Relaxed structures: P63/mmc Ti2AlC(0001) on Pm-3m ZrRu(110)

11 cells of Ti2AlC(0001) on 6 of ZrRu(110), with [5-4-10] along [1-12]; the film is strained by +3.9% and −2.5% in the plane and −0.2% along its normal. The learned potential PET-MAD placed the film on the substrate, for up to three pairs of terminations. DFT then relaxed up to 6 Å on each side of the interface, with the rest of the substrate held and the rest of the film rigid, and the same atoms of each slab alone.

The interface (22 Al, 22 C, 30 Ru, 44 Ti and 30 Zr atoms), relaxed in r2SCAN+rVV10:
148
Lattice="6.5082 4.602 0 -6.5082 9.204 0 0 0 38.4" pbc="T T F"
Zr -3.248 4.602 7.683
Zr 0.007 4.602 7.683
Zr 3.261 4.602 7.683
Zr -6.502 9.204 7.683
Zr -3.248 9.204 7.683
Zr 0.007 9.204 7.683
Ru -1.62 2.298 7.931
Ru 1.634 2.298 7.931
Ru -4.874 6.9 7.931
Ru -1.62 6.9 7.931
Ru 1.634 6.9 7.931
Ru -1.62 11.502 7.931
Zr 0.006 2.301 9.999
Ru -1.628 4.6 10.018
Ru 1.626 4.6 10.018
Ru 4.881 4.6 10.018
Zr -3.248 6.904 9.999
Zr 0.006 6.903 9.999
Zr 3.26 6.904 9.999
Ru -4.882 9.202 10.018
Ru -1.628 9.202 10.018
Ru 1.626 9.202 10.018
Zr -3.248 11.505 9.999
Zr 0.006 11.505 9.999
Zr 0 0 12.337
Ru -1.627 2.301 12.337
Ru 1.627 2.301 12.337
Zr -3.254 4.602 12.337
Zr 0 4.602 12.337
Zr 3.254 4.602 12.337
Ru -4.881 6.903 12.337
Ru -1.627 6.903 12.337
Ru 1.627 6.903 12.337
Zr -3.254 9.204 12.337
Zr 0 9.204 12.337
Ru -1.627 11.505 12.337
Zr 0.007 2.32 14.644
Ru -1.643 4.585 14.621
Ru 1.627 4.612 14.609
Ru 4.887 4.631 14.625
Zr -3.266 6.885 14.636
Zr -0.014 6.888 14.645
Zr 3.248 6.904 14.63
Ru -4.889 9.214 14.62
Ru -1.638 9.195 14.625
Ru 1.611 9.177 14.622
Zr -0.013 11.504 14.637
Zr 3.252 2.311 14.659
Zr -0.021 4.602 16.924
Zr 3.281 4.666 16.891
Ru 1.605 6.893 16.949
Zr -6.414 9.227 16.891
Zr -3.237 9.168 16.924
Zr -0.102 9.186 16.921
Zr 3.157 9.167 16.905
Ru -1.676 11.522 16.937
Ru 1.571 11.477 16.873
Ru -1.597 2.327 16.98
Ru 1.651 2.326 16.979
Ru -1.663 6.884 16.985
Ti 3.468 6.772 19.348
Ti -0.083 2.917 19.383
Ti 0.543 5.961 19.431
Ti -4.822 7.165 19.39
Ti -1.847 7.976 19.44
Ti -1.285 10.929 19.4
Ti 2.798 3.744 19.481
Ti 5.713 4.637 19.504
Ti -2.326 5.073 19.474
Ti 1.206 8.844 19.467
Ti -4.291 10.117 19.458
C 0.479 1.288 20.597
C -1.833 3.385 20.591
C 1.086 4.231 20.576
C 4.012 5.065 20.578
C -1.235 6.346 20.623
C 1.72 7.169 20.601
C -3.633 8.422 20.566
C -0.638 9.254 20.557
C 2.34 10.107 20.584
C -3.052 11.325 20.595
C -0.09 12.177 20.569
Ti 1.67 2.556 21.743
Ti 4.643 3.383 21.743
Ti -0.637 4.642 21.728
Ti 2.288 5.496 21.723
Ti 5.223 6.329 21.729
Ti -3.029 6.761 21.731
Ti -0.052 7.609 21.739
Ti 2.919 8.423 21.733
Ti -5.408 8.824 21.727
Ti -2.43 9.668 21.718
Ti 0.529 10.521 21.712
Al -0.021 3.005 23.991
Al 2.937 3.842 23.991
Al 5.895 4.679 23.991
Al -2.388 5.097 23.991
Al 0.57 5.934 23.991
Al 3.529 6.77 23.991
Al -4.754 7.189 23.991
Al -1.796 8.025 23.991
Al 1.162 8.862 23.991
Al -4.163 10.117 23.991
Al -1.205 10.954 23.991
Ti -1.224 1.745 26.238
Ti 1.734 2.582 26.238
Ti 4.693 3.419 26.238
Ti -0.632 4.674 26.238
Ti 2.326 5.511 26.238
Ti -2.999 6.766 26.238
Ti -0.041 7.602 26.238
Ti 2.918 8.439 26.238
Ti -5.365 8.857 26.238
Ti -2.407 9.694 26.238
Ti 0.551 10.531 26.238
C 0.548 1.322 27.38
C -1.819 3.414 27.38
C 1.14 4.251 27.38
C 4.098 5.088 27.38
C -1.227 6.343 27.38
C 1.731 7.179 27.38
C -3.594 8.434 27.38
C -0.635 9.271 27.38
C 2.323 10.108 27.38
C -3.002 11.363 27.38
C -0.044 12.2 27.38
Ti -0.05 2.993 28.534
Ti 2.908 3.83 28.534
Ti 5.867 4.667 28.534
Ti -2.416 5.085 28.534
Ti 0.542 5.922 28.534
Ti 3.5 6.759 28.534
Ti -4.783 7.177 28.534
Ti -1.825 8.014 28.534
Ti 1.133 8.85 28.534
Ti -4.191 10.105 28.534
Ti -1.233 10.942 28.534
Al 1.699 2.566 30.764
Al 4.658 3.403 30.764
Al -0.667 4.658 30.764
Al 2.291 5.495 30.764
Al 5.249 6.331 30.764
Al -3.034 6.75 30.764
Al -0.076 7.587 30.764
Al 2.883 8.423 30.764
Al -5.4 8.841 30.764
Al -2.442 9.678 30.764
Al 0.516 10.515 30.764

The strained slab of P63/mmc Ti2AlC(0001) alone (22 Al, 22 C and 44 Ti atoms), relaxed in r2SCAN+rVV10:
88
Lattice="6.5082 4.602 0 -6.5082 9.204 0 0 0 25.6" pbc="T T F"
Ti -0.14 2.952 7.15
Ti 2.818 3.789 7.15
Ti 5.776 4.626 7.15
Ti -2.507 5.044 7.15
Ti 0.451 5.881 7.15
Ti 3.41 6.718 7.15
Ti -4.874 7.136 7.15
Ti -1.915 7.973 7.15
Ti 1.043 8.809 7.15
Ti -4.282 10.065 7.15
Ti -1.324 10.901 7.15
C 0.462 1.286 8.255
C -1.904 3.378 8.255
C 1.054 4.214 8.255
C 4.012 5.051 8.255
C -1.313 6.306 8.255
C 1.646 7.143 8.255
C -3.679 8.398 8.255
C -0.721 9.235 8.255
C 2.237 10.072 8.255
C -3.088 11.327 8.255
C -0.129 12.163 8.255
Ti 1.65 2.545 9.426
Ti 4.608 3.382 9.426
Ti -0.717 4.637 9.426
Ti 2.241 5.474 9.426
Ti 5.199 6.311 9.426
Ti -3.084 6.729 9.426
Ti -0.125 7.566 9.426
Ti 2.833 8.402 9.426
Ti -5.45 8.821 9.426
Ti -2.492 9.657 9.426
Ti 0.466 10.494 9.426
Al -0.083 2.983 11.681
Al 2.875 3.82 11.681
Al 5.833 4.657 11.681
Al -2.45 5.075 11.681
Al 0.509 5.912 11.681
Al 3.467 6.748 11.681
Al -4.816 7.167 11.681
Al -1.858 8.004 11.681
Al 1.1 8.84 11.681
Al -4.225 10.095 11.681
Al -1.266 10.932 11.681
Ti 1.672 2.56 13.927
Ti 4.631 3.397 13.927
Ti -0.694 4.652 13.927
Ti 2.264 5.489 13.927
Ti 5.222 6.325 13.927
Ti -3.061 6.744 13.927
Ti -0.102 7.58 13.927
Ti 2.856 8.417 13.927
Ti -5.427 8.835 13.927
Ti -2.469 9.672 13.927
Ti 0.489 10.509 13.927
C 0.486 1.3 15.07
C -1.881 3.392 15.07
C 1.078 4.229 15.07
C 4.036 5.066 15.07
C -1.289 6.321 15.07
C 1.669 7.157 15.07
C -3.656 8.412 15.07
C -0.697 9.249 15.07
C 2.261 10.086 15.07
C -3.064 11.341 15.07
C -0.106 12.178 15.07
Ti -0.112 2.971 16.224
Ti 2.846 3.808 16.224
Ti 5.805 4.645 16.224
Ti -2.478 5.063 16.224
Ti 0.48 5.9 16.224
Ti 3.438 6.737 16.224
Ti -4.845 7.155 16.224
Ti -1.887 7.992 16.224
Ti 1.072 8.828 16.224
Ti -4.253 10.084 16.224
Ti -1.295 10.92 16.224
Al 1.637 2.544 18.454
Al 4.596 3.381 18.454
Al -0.729 4.636 18.454
Al 2.229 5.473 18.454
Al 5.187 6.309 18.454
Al -3.096 6.728 18.454
Al -0.137 7.564 18.454
Al 2.821 8.401 18.454
Al -5.462 8.819 18.454
Al -2.504 9.656 18.454
Al 0.454 10.493 18.454

The interface (22 Al, 22 C, 30 Ru, 44 Ti and 30 Zr atoms), relaxed in r2SCAN+rVV10:
148
Lattice="6.5082 4.602 0 -6.5082 9.204 0 0 0 35.84" pbc="T T F"
Zr -3.248 4.602 6.512
Zr 0.007 4.602 6.512
Zr 3.261 4.602 6.512
Zr -6.502 9.204 6.512
Zr -3.248 9.204 6.512
Zr 0.007 9.204 6.512
Ru -1.62 2.298 6.76
Ru 1.634 2.298 6.76
Ru -4.874 6.9 6.76
Ru -1.62 6.9 6.76
Ru 1.634 6.9 6.76
Ru -1.62 11.502 6.76
Zr 0.006 2.301 8.828
Ru -1.628 4.6 8.847
Ru 1.626 4.6 8.847
Ru 4.881 4.6 8.847
Zr -3.248 6.904 8.828
Zr 0.006 6.903 8.828
Zr 3.26 6.904 8.828
Ru -4.882 9.202 8.847
Ru -1.628 9.202 8.847
Ru 1.626 9.202 8.847
Zr -3.248 11.505 8.828
Zr 0.006 11.505 8.828
Zr 0 0 11.167
Ru -1.627 2.301 11.167
Ru 1.627 2.301 11.167
Zr -3.254 4.602 11.167
Zr 0 4.602 11.167
Zr 3.254 4.602 11.167
Ru -4.881 6.903 11.167
Ru -1.627 6.903 11.167
Ru 1.627 6.903 11.167
Zr -3.254 9.204 11.167
Zr 0 9.204 11.167
Ru -1.627 11.505 11.167
Zr 3.243 2.302 13.412
Zr -3.263 6.92 13.434
Zr 3.271 6.891 13.442
Ru -1.629 9.202 13.449
Ru 1.613 9.196 13.445
Zr -0.006 2.309 13.486
Ru -1.625 4.605 13.473
Ru 1.616 4.601 13.472
Ru 4.899 4.604 13.481
Zr 0.004 6.887 13.459
Ru -4.898 9.205 13.485
Zr -0.006 11.52 13.456
Ru 1.648 2.344 15.721
Zr 3.312 4.563 15.72
Ru 1.715 6.871 15.722
Zr -3.288 9.224 15.731
Zr -0.036 9.202 15.73
Zr 3.212 9.254 15.663
Ru -1.669 11.478 15.691
Ru -1.579 2.306 15.826
Ru -1.661 6.953 15.751
Ru 1.568 11.472 15.76
Zr -0.081 4.649 15.857
Zr -6.451 9.199 15.892
Al 0.344 7.031 17.833
Al 0.387 2.49 17.907
Al 3.323 7.564 17.893
Al -3.36 11.373 17.882
Al -0.588 11.646 17.98
Al 1.759 4.878 18.087
Al 4.798 5.447 18.081
Al -2.129 5.827 18.064
Al -4.37 7.769 18.072
Al -1.682 8.731 18.102
Al 1.532 9.705 18.091
Ti -0.328 5.387 20.201
Ti -5.118 9.59 20.205
Ti -1.006 2.436 20.291
Ti 1.989 3.265 20.306
Ti 4.96 4.063 20.317
Ti 2.613 6.229 20.295
Ti -2.735 7.479 20.313
Ti 0.193 8.363 20.256
Ti 3.169 9.169 20.27
Ti -2.132 10.421 20.297
Ti 0.836 11.254 20.331
C 0.791 2.027 21.414
C -1.557 4.137 21.375
C 1.402 4.962 21.425
C 4.358 5.781 21.446
C -0.951 7.055 21.404
C 1.985 7.902 21.412
C -3.352 9.165 21.4
C -0.378 9.992 21.444
C 0.228 12.933 21.413
C 3.758 2.862 21.454
C -3.915 6.22 21.458
Ti 0.193 3.711 22.544
Ti 0.798 6.635 22.542
Ti -0.382 0.777 22.56
Ti 3.158 4.54 22.574
Ti -2.135 5.79 22.554
Ti 3.757 7.48 22.559
Ti -4.526 7.909 22.57
Ti -1.572 8.725 22.569
Ti 1.397 9.556 22.576
Ti -3.948 10.806 22.563
Ti -0.965 11.658 22.586
Al -1.019 2.434 24.833
Al 1.939 3.271 24.833
Al 4.898 4.108 24.833
Al -0.427 5.363 24.833
Al 2.531 6.199 24.833
Al -2.794 7.454 24.833
Al 0.164 8.291 24.833
Al 3.123 9.128 24.833
Al -5.16 9.546 24.833
Al -2.202 10.383 24.833
Al 0.756 11.22 24.833
Ti -0.407 0.765 27.087
Ti 0.185 3.694 27.087
Ti 3.143 4.531 27.087
Ti -2.182 5.786 27.087
Ti 0.776 6.623 27.087
Ti 3.735 7.459 27.087
Ti -4.548 7.878 27.087
Ti -1.59 8.714 27.087
Ti 1.368 9.551 27.087
Ti -3.957 10.806 27.087
Ti -0.999 11.643 27.087
C 0.783 2.024 28.233
C 3.741 2.861 28.233
C -1.584 4.116 28.233
C 1.374 4.953 28.233
C 4.333 5.79 28.233
C -3.95 6.208 28.233
C -0.992 7.045 28.233
C 1.966 7.881 28.233
C -3.359 9.137 28.233
C -0.4 9.973 28.233
C 0.191 12.902 28.233
Ti -0.988 2.445 29.37
Ti 1.97 3.281 29.37
Ti 4.928 4.118 29.37
Ti -0.396 5.373 29.37
Ti 2.562 6.21 29.37
Ti -2.763 7.465 29.37
Ti 0.195 8.302 29.37
Ti 3.153 9.139 29.37
Ti -5.13 9.557 29.37
Ti -2.171 10.394 29.37
Ti 0.787 11.23 29.37

The strained slab of P63/mmc Ti2AlC(0001) alone (22 Al, 22 C and 44 Ti atoms), relaxed in r2SCAN+rVV10:
88
Lattice="6.5082 4.602 0 -6.5082 9.204 0 0 0 25.6" pbc="T T F"
Al -0.333 0.8 7.136
Al 0.258 3.729 7.136
Al 3.216 4.566 7.136
Al -2.109 5.821 7.136
Al 0.85 6.657 7.136
Al 3.808 7.495 7.137
Al -4.475 7.913 7.136
Al -1.517 8.75 7.137
Al 1.441 9.586 7.136
Al -3.884 10.841 7.137
Al -0.925 11.678 7.136
Ti -0.955 2.461 9.354
Ti 2.003 3.298 9.354
Ti 4.962 4.135 9.354
Ti -0.363 5.39 9.354
Ti 2.595 6.227 9.354
Ti -2.73 7.482 9.354
Ti 0.228 8.318 9.354
Ti 3.186 9.155 9.354
Ti -5.097 9.573 9.354
Ti -2.138 10.41 9.354
Ti 0.82 11.247 9.354
C 0.817 2.041 10.514
C 3.775 2.877 10.514
C -1.55 4.132 10.514
C 1.409 4.969 10.514
C 4.367 5.806 10.514
C -3.916 6.224 10.514
C -0.958 7.061 10.514
C 2 7.898 10.514
C -3.325 9.153 10.514
C -0.366 9.989 10.514
C 0.225 12.918 10.514
Ti -0.374 0.781 11.645
Ti 0.217 3.709 11.645
Ti 3.176 4.546 11.645
Ti -2.149 5.801 11.645
Ti 0.809 6.638 11.645
Ti 3.767 7.474 11.645
Ti -4.516 7.893 11.645
Ti -1.558 8.73 11.645
Ti 1.401 9.566 11.645
Ti -3.924 10.821 11.645
Ti -0.966 11.658 11.645
Al -1 2.442 13.917
Al 1.959 3.279 13.917
Al 4.917 4.115 13.917
Al -0.408 5.37 13.917
Al 2.55 6.207 13.917
Al -2.774 7.462 13.917
Al 0.184 8.299 13.917
Al 3.142 9.136 13.917
Al -5.141 9.554 13.917
Al -2.183 10.391 13.917
Al 0.775 11.228 13.917
Ti -0.387 0.773 16.171
Ti 0.204 3.702 16.171
Ti 3.163 4.539 16.171
Ti -2.162 5.794 16.171
Ti 0.796 6.63 16.171
Ti 3.754 7.467 16.171
Ti -4.529 7.885 16.171
Ti -1.571 8.722 16.171
Ti 1.388 9.559 16.171
Ti -3.937 10.814 16.171
Ti -0.979 11.651 16.171
C 0.802 2.032 17.317
C 3.76 2.869 17.317
C -1.564 4.124 17.317
C 1.394 4.961 17.317
C 4.352 5.798 17.317
C -3.931 6.216 17.317
C -0.973 7.053 17.317
C 1.986 7.889 17.317
C -3.339 9.144 17.317
C -0.381 9.981 17.317
C 0.211 12.91 17.317
Ti -0.969 2.453 18.454
Ti 1.99 3.289 18.454
Ti 4.948 4.126 18.454
Ti -0.377 5.381 18.454
Ti 2.581 6.218 18.454
Ti -2.744 7.473 18.454
Ti 0.215 8.31 18.454
Ti 3.173 9.146 18.454
Ti -5.11 9.565 18.454
Ti -2.152 10.401 18.454
Ti 0.806 11.238 18.454
